Relaxed structures: amorphous C80Si20 at 2.747 g/cm³

A learned potential made each cell by melting and quenching, and DFT then relaxed it at 0 K.

A cell of the glass, at a fixed density (C80Si20), relaxed in r2SCAN+rVV10:
100
Lattice="9.7273 0 0 0 9.7273 0 0 0 9.7273" pbc="T T T"
C 8.91 9.087 0.015
C 7.527 5.711 0.088
C 0.406 0.175 0.265
C 2.846 0.249 0.32
C 2.586 5.043 0.288
C 4.878 4.268 0.44
Si 5.924 9.202 0.467
Si 8.286 2.106 0.577
C 7.736 0.119 0.663
C 5.394 6.613 0.814
C 0.447 6.79 0.809
C 9.278 7.865 1.021
C 0.27 1.312 1.083
C 7.511 4.953 1.245
Si 5.314 2.401 1.299
C 2.708 1.173 1.359
C 5.207 7.806 1.39
C 1.507 1.86 1.515
C 8.467 3.839 1.541
C 5.007 5.355 1.482
C 2.491 5.587 1.574
C 1.14 6.119 1.942
C 7.903 9.388 2.084
C 5.769 0.62 2.24
C 3.702 1.81 2.233
C 6.319 4.931 2.174
C 8.612 8.131 2.199
C 1.714 3.047 2.25
Si 0.357 4.266 2.294
C 3.727 5.448 2.472
C 4.359 7.915 2.504
C 6.075 3.504 2.616
Si 9.128 0.921 2.804
C 3.011 3.006 2.753
C 6.725 9.58 2.858
C 4.522 0.694 3.029
Si 7.757 2.824 3.06
C 3.707 6.811 3.124
C 3.87 9.087 3.071
C 3.7 4.092 3.475
C 8.618 7.508 3.469
Si 0.352 6.354 3.631
C 5.173 3.626 3.845
C 2.735 7.348 3.993
C 2.817 8.792 3.95
Si 6.285 5.186 4.092
C 6.672 8.955 4.152
C 9.69 0.437 4.406
C 4.862 0.975 4.516
C 7.751 8.01 4.476
Si 0.241 4.109 4.63
C 2.429 0.161 4.812
C 5.558 2.398 4.764
C 7.112 2.366 4.809
C 1.815 6.491 4.751
Si 2.548 4.71 4.984
C 5.845 9.617 5.074
C 1.127 0.638 5.18
C 3.505 0.969 5.233
Si 8.267 1.078 5.466
Si 7.877 3.93 5.517
C 1.454 7.104 6.057
Si 8.128 7.339 6.207
C 0.981 1.571 6.306
C 3.356 1.85 6.295
C 3.743 5.099 6.348
Si 6.331 5.799 6.283
Si 4.983 2.663 6.491
C 0.249 7.616 6.495
C 9.388 1.975 6.557
C 3.777 6.499 6.592
Si 6.651 0.104 6.766
C 2.654 7.331 6.774
C 2.133 2.079 6.932
C 4.875 4.433 6.93
C 5.029 6.968 6.967
C 8.79 3.081 7.222
C 6.011 1.621 7.653
C 2.749 8.331 7.731
C 0.295 8.412 7.689
C 7.503 8.386 7.732
C 9.529 4.093 7.897
C 5.123 7.984 7.891
C 2.151 3.014 8.028
Si 7.298 2.808 8.315
C 1.165 4.033 8.265
C 3.994 8.679 8.311
C 8.804 8.674 8.342
C 1.541 8.784 8.266
Si 8.773 5.677 8.418
Si 5.874 4.708 8.585
C 6.377 7.948 8.699
C 3.347 3.045 8.765
Si 4.675 1.683 8.941
C 1.476 5.096 9.17
C 0.55 6.12 9.329
C 6.338 6.515 9.413
C 1.621 9.552 9.448
C 4.112 9.665 9.371
C 3.585 4.11 9.658

A cell of the glass, at a fixed density (C80Si20), relaxed in r2SCAN+rVV10:
100
Lattice="9.7273 0 0 0 9.7273 0 0 0 9.7273" pbc="T T T"
C 3.885 0.279 0.22
C 5.821 3.217 0.163
Si 3.198 4.187 0.286
C 6.699 8.459 0.328
C 0.11 1.528 0.402
Si 9.656 5.479 0.537
C 8.423 1.644 0.682
C 1.041 7.52 0.68
C 9.31 7.38 0.761
Si 1.042 2.952 1.059
C 4.129 6.933 1.148
C 4.044 5.421 1.431
C 6.305 1.045 1.639
C 5.907 2.578 1.625
C 5.776 5.589 1.64
C 6.21 8.234 1.603
C 3.692 0.499 1.672
C 2.803 2.959 1.742
C 7.793 1.119 1.762
C 1.714 7.592 1.922
C 5.456 7.016 2.017
C 3.069 7.606 1.995
C 3.24 1.65 2.231
C 0.134 3.777 2.403
C 0.243 5.174 2.381
C 5.859 9.446 2.472
Si 8.735 7.628 2.557
C 6.222 3.374 2.736
C 6.286 4.786 2.72
C 3.611 5.057 2.805
C 4.382 9.471 2.827
C 8.527 0.687 2.909
C 3.059 3.787 2.956
C 0.846 7.47 3.151
C 3.742 8.083 3.23
C 9.256 3.044 3.35
C 4.868 7.05 3.447
C 9.426 1.589 3.516
C 0.576 5.986 3.504
C 3.441 1.687 3.635
C 8.11 9.209 3.636
C 4.212 5.772 3.837
C 6.625 9.191 3.826
C 4.25 0.586 4.137
C 3.245 2.96 4.128
Si 7.237 5.454 4.158
C 1.34 8.328 4.269
C 8.52 3.806 4.359
C 2.856 8.387 4.426
C 0.525 1.188 4.555
Si 6.777 2.995 4.559
Si 6.199 7.51 4.698
C 0.764 5.428 4.841
Si 6.047 0.859 4.942
C 8.8 9.032 4.906
C 0.511 9.44 4.907
C 3.6 9.454 5.205
C 9.66 4.284 5.337
C 2.014 7.526 5.341
C 3.588 3.43 5.395
Si 3.66 5.24 5.508
C 0.954 1.966 5.69
C 6.455 4.458 5.726
C 1.853 6.038 5.666
C 0.703 3.259 6.11
C 8.25 8.767 6.15
C 5.147 7.343 6.283
C 3.02 0.486 6.442
C 4.41 8.597 6.407
C 0.852 9.431 6.385
C 4.099 2.81 6.558
Si 8.089 4.553 6.612
C 1.803 8.24 6.635
C 1.591 0.993 6.67
C 5.315 4.865 6.698
C 4.026 1.412 7.029
Si 5.611 0.291 7.127
C 9.27 9.27 7.058
C 5.286 6.276 7.239
C 3.113 8.857 7.198
C 4.701 3.705 7.485
Si 1.105 6.826 7.604
Si 8.493 6.431 7.82
Si 0.667 3.295 7.998
C 1.491 1.533 8.121
C 8.462 3.657 8.229
C 9.174 9.634 8.392
Si 3.388 1.645 8.741
C 5.186 6.249 8.683
C 0.413 0.87 8.947
Si 7.336 2.308 9.034
C 4.462 3.277 8.961
Si 3.264 8.488 9.004
C 8.205 4.955 9.173
C 1.727 7.518 9.212
Si 8.249 8.22 9.209
C 4.414 7.132 9.411
Si 5.896 0.322 9.545
C 1.335 4.337 9.459
Si 6.356 5.054 9.708

A cell of the glass, at a fixed density (C80Si20), relaxed in r2SCAN+rVV10:
100
Lattice="9.7273 0 0 0 9.7273 0 0 0 9.7273" pbc="T T T"
C 0.112 1.755 0.184
Si 2.865 1.997 0.157
C 4.312 9.45 0.239
C 7.95 5.322 0.295
C 0.021 8.03 0.262
C 2.977 0.148 0.383
Si 7.222 0.337 0.551
Si 0.925 4.001 0.617
C 4.537 2.888 0.77
C 7.299 4.075 0.866
Si 4.268 4.761 0.851
C 8.576 7.726 1.081
Si 4.359 7.776 1.071
C 7.971 6.487 1.222
Si 1.647 8.651 1.174
C 2.615 7.094 1.253
C 0.573 1.939 1.604
C 1.878 2.481 1.787
C 7.908 8.855 1.863
C 6.993 3.855 2.29
C 0.753 4.835 2.279
Si 5.421 2.727 2.394
C 7.141 6.358 2.351
Si 2.276 5.811 2.569
C 4.032 5.023 2.707
C 9.71 1.639 2.915
C 6.808 5.188 2.935
C 1.077 8.893 2.886
Si 9.13 9.634 3.084
C 2.218 2.438 3.2
Si 6.914 7.967 3.193
Si 4.614 8.683 3.225
Si 8.483 3.063 3.337
C 0.003 4.425 3.362
Si 6.04 0.869 3.545
C 4.402 3.795 3.643
C 1.191 1.77 3.887
C 3.412 2.753 3.932
Si 4.705 6.374 3.91
C 1.777 8.585 4.011
C 6.243 5.337 4.293
C 2.194 6.104 4.311
C 3.147 8.226 4.28
C 5.389 4.21 4.74
C 8.034 7.892 4.66
C 0.27 4.66 4.763
C 8.723 9.221 4.89
C 3.766 1.843 4.996
C 3.237 6.857 5.03
C 5.103 1.312 5.114
C 1.25 5.59 5.144
C 1.413 1.2 5.168
C 8.508 2.806 5.193
C 7.13 5.741 5.403
C 8.088 6.816 5.504
Si 0.778 9.223 5.531
C 7.791 0.409 5.648
C 2.707 1.256 5.727
C 9.409 3.754 5.698
C 7.832 1.763 5.89
C 5.374 0.267 6.063
C 5.789 3.902 6.067
C 6.66 9.457 6.286
C 6.807 4.891 6.417
C 1.47 6.178 6.427
C 2.757 6.771 6.431
C 8.859 7.078 6.788
C 4.334 9.43 6.798
Si 6.463 2.397 7.032
C 3.15 0.604 7.061
C 0.04 3.63 7.141
C 0.425 6.666 7.233
C 6.879 8.408 7.17
Si 2.996 3.311 7.336
C 4.511 8.187 7.372
C 8.263 8.114 7.509
C 3.287 7.43 7.612
Si 1.845 9 7.591
C 1.117 2.965 7.697
C 7.485 4.885 7.703
C 5.793 7.628 7.664
C 3.772 1.769 8.029
C 8.767 4.16 8.087
C 7.436 3.414 8.279
C 5.267 1.656 8.428
C 3.162 4.846 8.415
Si 9.384 9.201 8.543
C 3.453 6.367 8.675
C 5.963 6.576 8.663
C 7.11 5.784 8.761
Si 0.561 6.535 9.032
C 1.132 2.473 9.083
C 9.283 4.899 9.334
C 5.522 0.436 9.469
C 8.737 0.985 9.451
C 5.603 2.536 9.585
C 6.874 3.234 9.593
C 4.81 6.373 9.585
C 2.497 4.816 9.721
C 2.325 6.33 9.701
